Relaxed structures from a DFT study of these cases:
- MoOF4 adsorbed on a full inhibitor layer of bis(dimethylamino)dimethylsilane (bound by SiMe2(NMe2)2 + H* → SiC4H12N* + C2H7N; 1.8 per nm²) on amorphous Al2O3 with 7.2 OH per nm²
- the reaction O-H* + MoOF4 → O-MoOF3* + HF at a full inhibitor layer of bis(dimethylamino)dimethylsilane (bound by SiMe2(NMe2)2 + H* → SiC4H12N* + C2H7N; 1.8 per nm²) on amorphous Al2O3 with 7.2 OH per nm²
- the reaction MoOF4 → MoOF3* + F* at a full inhibitor layer of bis(dimethylamino)dimethylsilane (bound by SiMe2(NMe2)2 + H* → SiC4H12N* + C2H7N; 1.8 per nm²) on amorphous Al2O3 with 7.2 OH per nm²
- the reaction O-[C4H12NSi]* + MoOF4 → O-MoOF3* + [C4H12NSi]F at a full inhibitor layer of bis(dimethylamino)dimethylsilane (bound by SiMe2(NMe2)2 + H* → SiC4H12N* + C2H7N; 1.8 per nm²) on amorphous Al2O3 with 7.2 OH per nm²
- MoOF4 adsorbed on a full inhibitor layer of bis(dimethylamino)dimethylsilane (bound by SiMe2(NMe2)2 + H* → SiC4H12N* + C2H7N; 1.8 per nm²), less one molecule per cell, on amorphous Al2O3 with 7.2 OH per nm²
- the reaction O-H* + MoOF4 → O-MoOF3* + HF at a full inhibitor layer of bis(dimethylamino)dimethylsilane (bound by SiMe2(NMe2)2 + H* → SiC4H12N* + C2H7N; 1.8 per nm²), less one molecule per cell, on amorphous Al2O3 with 7.2 OH per nm²
- the reaction O-[C4H12NSi]* + MoOF4 → O-MoOF3* + [C4H12NSi]F at a full inhibitor layer of bis(dimethylamino)dimethylsilane (bound by SiMe2(NMe2)2 + H* → SiC4H12N* + C2H7N; 1.8 per nm²), less one molecule per cell, on amorphous Al2O3 with 7.2 OH per nm²
- the reaction MoOF4 → MoOF3* + F* at a full inhibitor layer of bis(dimethylamino)dimethylsilane (bound by SiMe2(NMe2)2 + H* → SiC4H12N* + C2H7N; 1.8 per nm²), less one molecule per cell, on amorphous Al2O3 with 7.2 OH per nm²

They can include metastable forms and reference structures, such as a clean host or a free molecule. Learned potentials proposed many of the starting structures, and made any amorphous part.

A slab (Al36C8F4H36MoN2O62Si2), relaxed in r2SCAN+rVV10 with the first 52 atoms held:
151
Lattice="10.3634 0 0 -0.0736 10.699 0 0 0 27.5" pbc="T T F"
H 0.559 4.656 6
H 9.607 0.713 6.199
H 5.632 10.403 6.731
O 0.467 5.129 6.829
O 9.748 10.666 6.761
H 9.216 6.821 7.071
O 5.081 10.394 7.52
H 5.85 3.325 7.611
H 1.074 0.032 7.696
O 8.667 6.339 7.703
O 9.895 2.857 7.856
O 7.309 9.059 7.923
O 7.394 1.112 8.008
O 5.21 2.731 8.013
O 2.407 3.369 8.13
Al 9.449 4.684 8.081
Al 1.776 5.05 8.104
O 2.843 6.349 8.106
Al 8.641 10.293 8.097
O 1.708 0.529 8.281
Al 1.059 2.227 8.485
Al 5.694 1.061 8.626
O 7.882 4.029 8.639
O 9.609 8.793 8.656
Al 8.473 2.212 8.85
Al 5.698 9.097 8.78
Al 8.071 7.672 8.858
O 3.776 9.044 9.201
Al 3.864 3.176 9.336
O 0.419 4.942 9.326
O 9.387 0.712 9.424
Al 3.141 7.388 9.432
O 4.031 1.361 9.509
O 6.329 7.542 9.528
Al 2.936 10.63 9.5
O 5.972 10.427 9.972
Al 6.879 4.149 10.114
O 0.801 2.328 10.245
O 5.134 4.168 10.174
Al 10.305 8.272 10.16
O 1.593 7.613 10.329
O 9.011 7.104 10.36
O 7.605 2.534 10.503
O 2.728 4.054 10.619
Al 0.226 0.58 10.739
O 4.096 6.629 10.674
Al 0.954 4.024 10.781
O 1.936 10.629 10.955
O 7.274 5.504 11.122
Al 5.875 6.843 11.183
O 9.971 9.604 11.252
Al 4.009 4.947 11.604
Al 5.879 10.115 11.637
Al 8.895 5.932 11.711
O 10.072 4.555 11.966
Al 8.003 1.809 12.093
Al 1.987 7.28 12.077
O 9.726 1.318 12.196
O 6.355 8.45 12.204
O 4.38 10.546 12.478
O 6.873 0.543 12.581
O 2.47 5.654 12.562
O 5.24 5.967 12.615
O 0.273 7.427 12.669
Al 2.548 10.407 12.695
O 4.471 3.604 12.81
Al 10.099 9.139 12.903
O 2.736 8.536 13.06
O 7.601 3.093 13.207
O 2.277 1.471 13.257
O 8.623 5.911 13.526
O 0.886 10.248 13.531
Al 0.377 1.229 13.704
Al 3.488 2.546 13.809
Al 5.993 3.352 13.79
Al 9.711 4.359 13.84
Al 7.061 8.532 13.886
O 8.808 8.605 13.936
Al 5.339 0.242 14.022
Al 2.262 5.422 14.295
Al 5.142 6.169 14.314
O 0.179 2.876 14.377
O 5.056 1.917 14.48
Al 9.943 7.056 14.458
O 0.561 5.532 14.574
O 2.599 3.747 14.811
O 3.499 6.591 14.849
O 6.495 7.16 14.812
O 6.583 10.01 14.807
O 9.357 0.823 14.898
H 1.678 3.357 14.924
O 6.03 4.731 14.918
Al 2.83 8.368 14.941
O 3.799 10.053 14.852
Al 7.645 5.634 15.124
O 0.964 8.08 15.168
O 8.649 4.152 15.386
Al 9.165 2.473 15.686
Al 7.995 10.657 15.728
H 3.645 10.337 15.768
O 8.857 6.768 15.942
H 0.791 8.46 16.04
F 2.312 1.325 16.283
H 8.542 7.624 16.323
O 7.719 1.577 16.528
O 2.976 8.574 16.686
O 8.317 9.32 16.792
H 4.914 2.821 16.989
O 10.305 2.501 17.132
H 4.108 5.708 17.319
H 4.87 1.119 17.416
H 0.233 3.398 17.353
H 6.121 4.642 17.439
H 9.036 9.493 17.408
H 2.363 5.601 17.46
O 0.305 10.682 17.477
C 5.22 2.1 17.748
H 7.608 5.576 17.767
Mo 1.381 1.26 17.946
C 3.259 6.013 17.934
H 0.486 7.151 17.942
Si 7.045 2.051 18.015
Si 3.172 7.873 18.135
F 2.052 3.051 18.24
C 6.91 4.823 18.168
H 5.575 8.304 18.248
N 7.613 3.599 18.488
F 2.86 0.42 18.657
H 4.685 2.338 18.67
H 3.353 5.514 18.902
C 0.537 7.6 18.938
C 4.738 8.497 18.928
H 9.456 4.51 18.977
H 10.085 8.335 19.018
H 7.096 10.491 18.976
H 6.446 5.272 19.057
H 4.702 9.574 19.102
N 1.82 8.22 19.173
H 8.65 0.679 19.337
C 7.564 0.771 19.257
C 8.705 3.835 19.414
F 0.669 1.402 19.663
H 9.204 2.909 19.688
H 0.32 6.802 19.666
H 4.959 8.004 19.877
H 7.176 1.021 20.247
H 8.343 4.316 20.332
C 1.894 8.879 20.455
H 1.146 9.682 20.532
H 2.874 9.326 20.603
H 1.706 8.179 21.284

A slab (Al36C8F4H36MoN2O62Si2), relaxed in r2SCAN+rVV10 with the first 52 atoms held:
151
Lattice="10.3634 0 0 -0.0736 10.699 0 0 0 27.5" pbc="T T F"
H 0.559 4.656 6
H 9.607 0.713 6.199
H 5.632 10.403 6.731
O 0.467 5.129 6.829
O 9.748 10.666 6.761
H 9.216 6.821 7.071
O 5.081 10.394 7.52
H 5.85 3.325 7.611
H 1.074 0.032 7.696
O 8.667 6.339 7.703
O 9.895 2.857 7.856
O 7.309 9.059 7.923
O 7.394 1.112 8.008
O 5.21 2.731 8.013
O 2.407 3.369 8.13
Al 9.449 4.684 8.081
Al 1.776 5.05 8.104
O 2.843 6.349 8.106
Al 8.641 10.293 8.097
O 1.708 0.529 8.281
Al 1.059 2.227 8.485
Al 5.694 1.061 8.626
O 7.882 4.029 8.639
O 9.609 8.793 8.656
Al 8.473 2.212 8.85
Al 5.698 9.097 8.78
Al 8.071 7.672 8.858
O 3.776 9.044 9.201
Al 3.864 3.176 9.336
O 0.419 4.942 9.326
O 9.387 0.712 9.424
Al 3.141 7.388 9.432
O 4.031 1.361 9.509
O 6.329 7.542 9.528
Al 2.936 10.63 9.5
O 5.972 10.427 9.972
Al 6.879 4.149 10.114
O 0.801 2.328 10.245
O 5.134 4.168 10.174
Al 10.305 8.272 10.16
O 1.593 7.613 10.329
O 9.011 7.104 10.36
O 7.605 2.534 10.503
O 2.728 4.054 10.619
Al 0.226 0.58 10.739
O 4.096 6.629 10.674
Al 0.954 4.024 10.781
O 1.936 10.629 10.955
O 7.274 5.504 11.122
Al 5.875 6.843 11.183
O 9.971 9.604 11.252
Al 4.009 4.947 11.604
Al 5.895 10.12 11.642
Al 8.888 5.937 11.701
O 10.045 4.544 11.948
Al 8.031 1.806 12.089
Al 1.987 7.277 12.086
O 9.757 1.313 12.227
O 6.374 8.448 12.197
O 2.46 5.651 12.55
O 4.392 10.521 12.496
O 6.904 0.546 12.568
O 5.236 5.968 12.617
O 0.268 7.432 12.679
Al 2.553 10.387 12.691
O 4.503 3.576 12.769
Al 10.082 9.135 12.897
O 2.737 8.527 13.078
O 2.292 1.439 13.234
O 7.649 3.098 13.217
O 8.597 5.915 13.51
O 0.887 10.201 13.557
Al 0.432 1.187 13.738
Al 3.467 2.577 13.806
Al 6.001 3.334 13.767
Al 9.649 4.358 13.795
Al 7.058 8.52 13.881
Al 5.311 0.226 14.049
O 8.809 8.613 13.956
O 0.254 2.902 14.349
Al 2.244 5.36 14.287
Al 5.119 6.148 14.319
O 5.058 1.911 14.469
O 0.522 5.493 14.527
Al 9.973 7.051 14.468
H 1.24 3.253 14.638
O 2.557 3.724 14.749
O 6.476 7.154 14.807
O 6.593 10.009 14.799
O 9.368 0.886 14.923
O 6.045 4.719 14.903
O 3.48 6.548 14.86
O 3.819 10.026 14.895
Al 2.826 8.335 14.962
Al 7.631 5.647 15.093
O 1.01 7.975 15.269
O 8.644 4.142 15.38
Al 8.014 10.638 15.702
Al 9.094 2.479 15.757
F 1.792 1.161 15.903
O 8.841 6.752 15.934
H 3.754 10.196 15.851
H 8.55 7.62 16.308
H 0.96 7.801 16.257
O 7.684 1.541 16.541
O 3.148 8.512 16.708
H 5.262 3.507 16.846
O 8.379 9.323 16.769
H 4.619 1.893 17.033
O 10.31 2.63 17.123
H 0.336 3.519 17.12
H 1.727 5.299 17.148
H -0.017 5.525 17.388
H 3.981 5.586 17.365
H 9.096 9.502 17.385
C 5.218 2.656 17.526
O 0.187 0.215 17.83
Mo 1.431 1.356 17.766
F 2.244 3.088 17.776
C 0.975 5.714 17.818
F 3.015 0.417 17.91
H 6.68 4.795 17.927
Si 6.875 1.987 17.967
N 1.167 7.15 17.979
Si 2.854 7.711 18.074
C 4.011 6.253 18.229
H 5.029 6.646 18.314
H 4.684 2.967 18.426
H 8.337 5.213 18.403
H 6.138 10.369 18.435
H 9.531 7.464 18.543
C 7.455 4.62 18.675
N 7.781 3.21 18.76
H 1.064 5.175 18.773
C 0.176 7.679 18.911
C 6.758 0.441 18.986
H 0.28 8.758 19.019
H 3.813 5.649 19.118
H 7.73 0.019 19.245
F 1.439 1.581 19.611
H 9.675 3.537 19.625
H 7.076 5.007 19.631
C 3.059 8.742 19.613
H 4.05 9.201 19.622
H 2.332 9.544 19.73
H 9.076 1.885 19.756
C 8.775 2.932 19.779
H 6.211 0.642 19.91
H 0.265 7.227 19.911
H 2.986 8.095 20.492
H 8.394 3.156 20.785

A slab (Al36C8F4H36MoN2O62Si2), relaxed in r2SCAN+rVV10 with the first 52 atoms held:
151
Lattice="10.3634 0 0 -0.0736 10.699 0 0 0 27.5" pbc="T T F"
H 0.559 4.656 6
H 9.607 0.713 6.199
H 5.632 10.403 6.731
O 0.467 5.129 6.829
O 9.748 10.666 6.761
H 9.216 6.821 7.071
O 5.081 10.394 7.52
H 5.85 3.325 7.611
H 1.074 0.032 7.696
O 8.667 6.339 7.703
O 9.895 2.857 7.856
O 7.309 9.059 7.923
O 7.394 1.112 8.008
O 5.21 2.731 8.013
O 2.407 3.369 8.13
Al 9.449 4.684 8.081
Al 1.776 5.05 8.104
O 2.843 6.349 8.106
Al 8.641 10.293 8.097
O 1.708 0.529 8.281
Al 1.059 2.227 8.485
Al 5.694 1.061 8.626
O 7.882 4.029 8.639
O 9.609 8.793 8.656
Al 8.473 2.212 8.85
Al 5.698 9.097 8.78
Al 8.071 7.672 8.858
O 3.776 9.044 9.201
Al 3.864 3.176 9.336
O 0.419 4.942 9.326
O 9.387 0.712 9.424
Al 3.141 7.388 9.432
O 4.031 1.361 9.509
O 6.329 7.542 9.528
Al 2.936 10.63 9.5
O 5.972 10.427 9.972
Al 6.879 4.149 10.114
O 0.801 2.328 10.245
O 5.134 4.168 10.174
Al 10.305 8.272 10.16
O 1.593 7.613 10.329
O 9.011 7.104 10.36
O 7.605 2.534 10.503
O 2.728 4.054 10.619
Al 0.226 0.58 10.739
O 4.096 6.629 10.674
Al 0.954 4.024 10.781
O 1.936 10.629 10.955
O 7.274 5.504 11.122
Al 5.875 6.843 11.183
O 9.971 9.604 11.252
Al 4.009 4.947 11.604
Al 5.881 10.115 11.638
Al 8.891 5.931 11.707
O 10.061 4.551 11.954
Al 8.016 1.803 12.093
Al 1.992 7.289 12.082
O 9.736 1.3 12.214
O 6.367 8.45 12.199
O 4.381 10.542 12.486
O 6.878 0.544 12.578
O 2.466 5.657 12.551
O 5.238 5.969 12.617
O 0.285 7.442 12.686
Al 2.547 10.399 12.69
O 4.483 3.603 12.799
Al 10.091 9.148 12.902
O 2.748 8.535 13.074
O 2.278 1.465 13.222
O 7.618 3.089 13.215
O 8.618 5.914 13.516
O 0.896 10.223 13.551
Al 0.398 1.212 13.738
Al 3.49 2.539 13.777
Al 5.999 3.35 13.788
Al 9.684 4.348 13.823
Al 7.069 8.528 13.882
O 8.817 8.608 13.949
Al 5.341 0.232 14.028
Al 2.245 5.416 14.278
Al 5.136 6.165 14.317
O 0.154 2.871 14.373
O 5.056 1.914 14.466
Al 9.974 7.058 14.467
O 0.543 5.499 14.552
O 2.581 3.73 14.773
O 6.492 7.16 14.806
O 6.595 10.007 14.805
O 9.368 0.813 14.927
H 1.652 3.345 14.864
O 6.035 4.731 14.917
O 3.493 6.556 14.86
O 3.83 10.043 14.88
Al 2.833 8.363 14.957
Al 7.644 5.649 15.105
O 1.024 7.979 15.262
O 8.63 4.158 15.395
Al 9.133 2.472 15.674
Al 8.004 10.636 15.733
H 3.779 10.21 15.837
F 1.856 1.189 15.94
O 8.853 6.768 15.935
H 0.98 7.787 16.249
H 8.552 7.635 16.306
O 7.697 1.562 16.521
O 3.163 8.536 16.7
O 8.329 9.304 16.796
H 5.183 3.41 16.867
H 4.664 1.751 17.065
O 10.282 2.604 17.129
H 1.717 5.261 17.15
H 0.273 3.507 17.159
H 3.957 5.536 17.274
H -0.019 5.507 17.438
H 9.054 9.468 17.407
C 5.212 2.559 17.547
H 6.614 4.799 17.739
O 0.196 0.169 17.771
Mo 1.396 1.355 17.785
F 2.244 3.081 17.757
C 0.989 5.698 17.832
F 2.97 0.428 18.047
Si 6.925 2.02 17.961
N 1.197 7.133 17.951
Si 2.889 7.683 18.041
C 4.039 6.214 18.125
H 5.061 6.607 18.14
H 8.248 5.314 18.203
H 4.667 2.833 18.453
C 7.383 4.711 18.507
H 9.567 7.485 18.515
H 6.328 10.396 18.573
N 7.753 3.325 18.707
H 1.104 5.178 18.795
C 0.216 7.7 18.874
H 3.897 5.621 19.032
H 0.333 8.78 18.951
C 6.944 0.517 19.052
H 7.951 0.152 19.259
H 6.977 5.156 19.427
F 1.268 1.66 19.61
H 9.635 3.754 19.56
C 3.137 8.651 19.614
H 4.137 9.089 19.625
C 8.733 3.164 19.763
H 2.427 9.462 19.768
H 9.039 2.124 19.863
H 0.304 7.275 19.885
H 6.454 0.734 20.004
H 3.064 7.974 20.469
H 8.332 3.498 20.73

A slab (Al36C8H36N2O61Si2), relaxed in r2SCAN+rVV10 with the first 52 atoms held:
145
Lattice="10.3634 0 0 -0.0736 10.699 0 0 0 27.5" pbc="T T F"
H 0.559 4.656 6
H 9.607 0.713 6.199
H 5.632 10.403 6.731
O 0.467 5.129 6.829
O 9.748 10.666 6.761
H 9.216 6.821 7.071
O 5.081 10.394 7.52
H 5.85 3.325 7.611
H 1.074 0.032 7.696
O 8.667 6.339 7.703
O 9.895 2.857 7.856
O 7.309 9.059 7.923
O 7.394 1.112 8.008
O 5.21 2.731 8.013
O 2.407 3.369 8.13
Al 9.449 4.684 8.081
Al 1.776 5.05 8.104
O 2.843 6.349 8.106
Al 8.641 10.293 8.097
O 1.708 0.529 8.281
Al 1.059 2.227 8.485
Al 5.694 1.061 8.626
O 7.882 4.029 8.639
O 9.609 8.793 8.656
Al 8.473 2.212 8.85
Al 5.698 9.097 8.78
Al 8.071 7.672 8.858
O 3.776 9.044 9.201
Al 3.864 3.176 9.336
O 0.419 4.942 9.326
O 9.387 0.712 9.424
Al 3.141 7.388 9.432
O 4.031 1.361 9.509
O 6.329 7.542 9.528
Al 2.936 10.63 9.5
O 5.972 10.427 9.972
Al 6.879 4.149 10.114
O 0.801 2.328 10.245
O 5.134 4.168 10.174
Al 10.305 8.272 10.16
O 1.593 7.613 10.329
O 9.011 7.104 10.36
O 7.605 2.534 10.503
O 2.728 4.054 10.619
Al 0.226 0.58 10.739
O 4.096 6.629 10.674
Al 0.954 4.024 10.781
O 1.936 10.629 10.955
O 7.274 5.504 11.122
Al 5.875 6.843 11.183
O 9.971 9.604 11.252
Al 4.009 4.947 11.604
Al 5.875 10.116 11.639
Al 8.893 5.926 11.707
O 10.066 4.546 11.955
Al 8.005 1.811 12.091
Al 1.993 7.279 12.083
O 9.727 1.312 12.201
O 6.366 8.455 12.202
O 4.377 10.547 12.49
O 6.864 0.552 12.583
O 2.477 5.652 12.566
O 5.234 5.974 12.618
O 0.283 7.432 12.671
Al 2.544 10.394 12.692
O 4.489 3.597 12.795
Al 10.094 9.136 12.9
O 2.736 8.533 13.08
O 7.607 3.114 13.175
O 2.296 1.436 13.302
O 8.625 5.915 13.513
O 0.883 10.231 13.541
Al 0.368 1.22 13.718
Al 3.502 2.551 13.788
Al 6.009 3.35 13.792
Al 9.695 4.332 13.829
Al 7.074 8.525 13.886
O 8.821 8.598 13.947
Al 5.364 0.239 14.025
Al 2.256 5.402 14.298
Al 5.144 6.165 14.321
O 0.236 2.883 14.373
O 5.06 1.918 14.488
O 0.552 5.502 14.545
Al 9.967 7.042 14.452
H 1.596 3.335 14.789
O 2.573 3.713 14.797
O 6.502 7.156 14.808
O 6.62 10.01 14.806
O 9.386 0.854 14.918
O 6.037 4.729 14.912
O 3.501 6.557 14.881
O 3.888 10.001 14.888
Al 2.83 8.347 14.959
Al 7.653 5.622 15.099
O 1.007 7.994 15.235
O 8.643 4.135 15.355
Al 8.024 10.681 15.712
Al 9.243 2.499 15.798
O 8.862 6.747 15.94
H 3.909 10.098 15.854
H 0.879 7.911 16.225
H 8.563 7.605 16.316
O 7.669 1.573 16.494
O 3.123 8.553 16.71
O 8.405 9.386 16.808
H 4.616 1.557 17.02
H 2.282 6.003 17.206
O 10.189 2.458 17.255
H 0.566 5.544 17.335
H 0.547 3.077 17.366
H 9.141 9.514 17.409
H 5.746 5.267 17.536
H 4.781 3.794 17.584
H 5.295 0.051 17.666
H 0.91 10.604 17.737
C 5.205 1.13 17.835
C 1.385 6.082 17.827
Si 6.901 1.89 17.955
N 1.024 7.49 18.006
C 5.555 4.35 18.113
Si 2.379 8.613 18.136
H 8.135 5.165 18.175
N 6.761 3.567 18.266
H 2.537 0.343 18.411
H 9.384 7.109 18.526
C 1.662 10.3 18.473
H 4.655 1.269 18.769
C 7.848 4.337 18.839
H 1.596 5.591 18.789
C 10.268 7.607 18.934
H 8.733 3.714 18.975
H 5.157 4.664 19.089
H 10.021 8.654 19.116
H 8.974 1.3 19.151
H 7.73 10.673 19.193
C 7.916 1.058 19.274
H 3.986 7.117 19.278
C 3.558 8.101 19.487
H 1.219 10.396 19.468
H 4.389 8.806 19.57
H 7.56 4.77 19.808
H 0.129 7.146 19.907
H 7.598 1.359 20.275
H 3.064 8.054 20.461

A slab (Al36C8H36N2O61Si2), relaxed in r2SCAN+rVV10 with the first 52 atoms held:
145
Lattice="10.3634 0 0 -0.0736 10.699 0 0 0 27.5" pbc="T T F"
H 0.559 4.656 6
H 9.607 0.713 6.199
H 5.632 10.403 6.731
O 0.467 5.129 6.829
O 9.748 10.666 6.761
H 9.216 6.821 7.071
O 5.081 10.394 7.52
H 5.85 3.325 7.611
H 1.074 0.032 7.696
O 8.667 6.339 7.703
O 9.895 2.857 7.856
O 7.309 9.059 7.923
O 7.394 1.112 8.008
O 5.21 2.731 8.013
O 2.407 3.369 8.13
Al 9.449 4.684 8.081
Al 1.776 5.05 8.104
O 2.843 6.349 8.106
Al 8.641 10.293 8.097
O 1.708 0.529 8.281
Al 1.059 2.227 8.485
Al 5.694 1.061 8.626
O 7.882 4.029 8.639
O 9.609 8.793 8.656
Al 8.473 2.212 8.85
Al 5.698 9.097 8.78
Al 8.071 7.672 8.858
O 3.776 9.044 9.201
Al 3.864 3.176 9.336
O 0.419 4.942 9.326
O 9.387 0.712 9.424
Al 3.141 7.388 9.432
O 4.031 1.361 9.509
O 6.329 7.542 9.528
Al 2.936 10.63 9.5
O 5.972 10.427 9.972
Al 6.879 4.149 10.114
O 0.801 2.328 10.245
O 5.134 4.168 10.174
Al 10.305 8.272 10.16
O 1.593 7.613 10.329
O 9.011 7.104 10.36
O 7.605 2.534 10.503
O 2.728 4.054 10.619
Al 0.226 0.58 10.739
O 4.096 6.629 10.674
Al 0.954 4.024 10.781
O 1.936 10.629 10.955
O 7.274 5.504 11.122
Al 5.875 6.843 11.183
O 9.971 9.604 11.252
Al 4.009 4.947 11.604
Al 5.873 10.117 11.641
Al 8.894 5.928 11.708
O 10.069 4.551 11.958
Al 8.002 1.811 12.091
Al 1.992 7.273 12.08
O 9.726 1.317 12.202
O 6.361 8.455 12.206
O 4.376 10.544 12.505
O 6.867 0.548 12.586
O 2.475 5.646 12.564
O 5.235 5.973 12.615
O 0.284 7.428 12.668
Al 2.541 10.397 12.686
O 4.489 3.598 12.801
Al 10.102 9.133 12.899
O 2.737 8.533 13.073
O 7.598 3.111 13.174
O 2.301 1.437 13.303
O 8.628 5.92 13.515
O 0.882 10.244 13.527
Al 0.371 1.23 13.716
Al 3.505 2.55 13.793
Al 6.008 3.348 13.8
Al 9.707 4.345 13.834
Al 7.074 8.529 13.889
O 8.821 8.6 13.937
Al 5.365 0.233 14.038
Al 2.262 5.39 14.297
Al 5.147 6.165 14.316
O 0.245 2.895 14.368
O 5.058 1.913 14.494
Al 9.957 7.051 14.458
O 0.562 5.526 14.556
H 1.598 3.331 14.799
O 2.577 3.708 14.804
O 6.5 7.159 14.81
O 6.629 10.014 14.815
O 9.411 0.865 14.94
O 6.037 4.732 14.913
O 3.498 6.554 14.862
Al 2.838 8.337 14.945
O 3.903 9.967 14.918
Al 7.654 5.621 15.102
O 0.976 8.072 15.201
O 8.645 4.138 15.345
Al 8.043 10.678 15.716
Al 9.245 2.51 15.809
O 8.859 6.748 15.944
H 3.947 10.054 15.885
H 0.761 8.362 16.116
H 8.541 7.6 16.319
O 7.666 1.566 16.492
O 3.093 8.479 16.705
O 8.464 9.373 16.78
H 4.591 1.279 16.935
H 9.359 9.355 17.142
H 1.061 5.922 17.171
O 10.186 2.547 17.268
H 0.431 3.278 17.388
H 5.218 5.083 17.411
H 4.461 3.495 17.491
H 2.76 5.509 17.469
H 1.745 10.6 17.634
H 5.336 10.559 17.626
C 5.201 0.926 17.769
Si 6.803 1.871 17.901
C 1.904 6.071 17.853
C 5.171 4.152 17.993
H 7.552 5.36 17.988
Si 2.361 7.879 18.01
N 6.479 3.543 18.086
H 0.17 0.07 18.226
N 0.831 8.77 18.15
C 1.028 10.213 18.36
H 8.468 3.985 18.604
C 7.482 4.452 18.607
H 4.608 1.02 18.683
H 1.636 5.635 18.819
H 10.024 7.188 18.906
H 4.765 4.408 18.983
C 10.266 8.223 19.148
H 7.958 0.146 19.206
H 9.332 8.791 19.152
C 7.842 1.229 19.301
H 8.839 1.673 19.277
H 4.356 7.557 19.413
H 1.401 10.438 19.37
C 3.44 8.148 19.505
H 7.245 4.779 19.63
H 3.736 9.195 19.596
H 0.315 8.263 20.167
H 7.382 1.44 20.269
H 2.947 7.851 20.434

A slab (Al36C8H36N2O61Si2), relaxed in r2SCAN+rVV10 with the first 52 atoms held:
145
Lattice="10.3634 0 0 -0.0736 10.699 0 0 0 27.5" pbc="T T F"
H 0.559 4.656 6
H 9.607 0.713 6.199
H 5.632 10.403 6.731
O 0.467 5.129 6.829
O 9.748 10.666 6.761
H 9.216 6.821 7.071
O 5.081 10.394 7.52
H 5.85 3.325 7.611
H 1.074 0.032 7.696
O 8.667 6.339 7.703
O 9.895 2.857 7.856
O 7.309 9.059 7.923
O 7.394 1.112 8.008
O 5.21 2.731 8.013
O 2.407 3.369 8.13
Al 9.449 4.684 8.081
Al 1.776 5.05 8.104
O 2.843 6.349 8.106
Al 8.641 10.293 8.097
O 1.708 0.529 8.281
Al 1.059 2.227 8.485
Al 5.694 1.061 8.626
O 7.882 4.029 8.639
O 9.609 8.793 8.656
Al 8.473 2.212 8.85
Al 5.698 9.097 8.78
Al 8.071 7.672 8.858
O 3.776 9.044 9.201
Al 3.864 3.176 9.336
O 0.419 4.942 9.326
O 9.387 0.712 9.424
Al 3.141 7.388 9.432
O 4.031 1.361 9.509
O 6.329 7.542 9.528
Al 2.936 10.63 9.5
O 5.972 10.427 9.972
Al 6.879 4.149 10.114
O 0.801 2.328 10.245
O 5.134 4.168 10.174
Al 10.305 8.272 10.16
O 1.593 7.613 10.329
O 9.011 7.104 10.36
O 7.605 2.534 10.503
O 2.728 4.054 10.619
Al 0.226 0.58 10.739
O 4.096 6.629 10.674
Al 0.954 4.024 10.781
O 1.936 10.629 10.955
O 7.274 5.504 11.122
Al 5.875 6.843 11.183
O 9.971 9.604 11.252
Al 4.009 4.947 11.604
Al 5.88 10.116 11.638
Al 8.892 5.924 11.709
O 10.066 4.547 11.958
Al 8.005 1.813 12.092
Al 1.993 7.282 12.082
O 9.728 1.311 12.201
O 6.368 8.452 12.201
O 4.38 10.546 12.484
O 6.869 0.553 12.583
O 2.472 5.653 12.56
O 5.238 5.972 12.618
O 0.289 7.442 12.686
Al 2.548 10.396 12.696
O 4.485 3.603 12.799
Al 10.09 9.142 12.901
O 2.749 8.532 13.073
O 7.602 3.118 13.174
O 2.29 1.442 13.293
O 8.627 5.92 13.515
O 0.886 10.227 13.546
Al 0.367 1.218 13.718
Al 3.497 2.552 13.786
Al 6.007 3.353 13.793
Al 9.695 4.332 13.834
Al 7.074 8.522 13.884
Al 5.355 0.243 14.022
O 8.823 8.607 13.961
Al 2.253 5.4 14.29
Al 5.145 6.159 14.321
O 0.23 2.88 14.376
O 5.059 1.922 14.483
Al 9.978 7.051 14.466
O 0.551 5.501 14.552
H 1.594 3.334 14.794
O 2.569 3.712 14.796
O 6.501 7.154 14.809
O 6.604 10.003 14.798
O 9.377 0.849 14.909
O 6.035 4.727 14.925
O 3.501 6.544 14.873
Al 2.846 8.352 14.944
O 3.839 10.048 14.87
Al 7.656 5.626 15.1
O 1.039 7.975 15.262
O 8.639 4.134 15.358
Al 8.017 10.67 15.703
Al 9.235 2.489 15.799
H 3.829 10.172 15.833
O 8.861 6.753 15.944
H 1.005 7.768 16.242
H 8.559 7.613 16.315
O 7.668 1.553 16.496
O 3.199 8.547 16.68
O 8.364 9.371 16.807
H 4.653 1.583 17.023
O 10.162 2.464 17.264
H 1.812 5.238 17.263
H 0.494 3.109 17.389
H 6.222 4.085 17.448
H 0.07 5.472 17.454
H 4.106 5.679 17.474
H 8.976 9.554 17.522
H 5.2 10.685 17.473
C 5.213 1.035 17.785
C 1.047 5.695 17.895
Si 6.905 1.796 17.974
N 1.245 7.142 17.971
H 7.852 4.078 18.133
Si 2.898 7.779 18.064
C 6.855 3.638 18.219
C 4.099 6.372 18.318
H 5.111 6.78 18.409
H 9.588 7.493 18.434
H 4.645 1.063 18.717
C 0.219 7.748 18.813
H 0.323 8.836 18.819
H 1.103 5.217 18.885
H 6.443 3.904 19.195
H 3.89 5.797 19.224
H 6.539 9.931 19.163
N 7.689 1.036 19.293
H 2.443 9.89 19.299
C 3.019 8.98 19.485
H 9.005 2.635 19.636
H 4.061 9.28 19.62
H 8.191 9.754 19.751
C 7.305 10.406 19.774
H 9.705 1.053 19.926
H 0.274 7.403 19.856
C 8.784 1.644 20.024
H 2.675 8.546 20.427
H 6.954 10.432 20.816
H 8.542 1.721 21.093
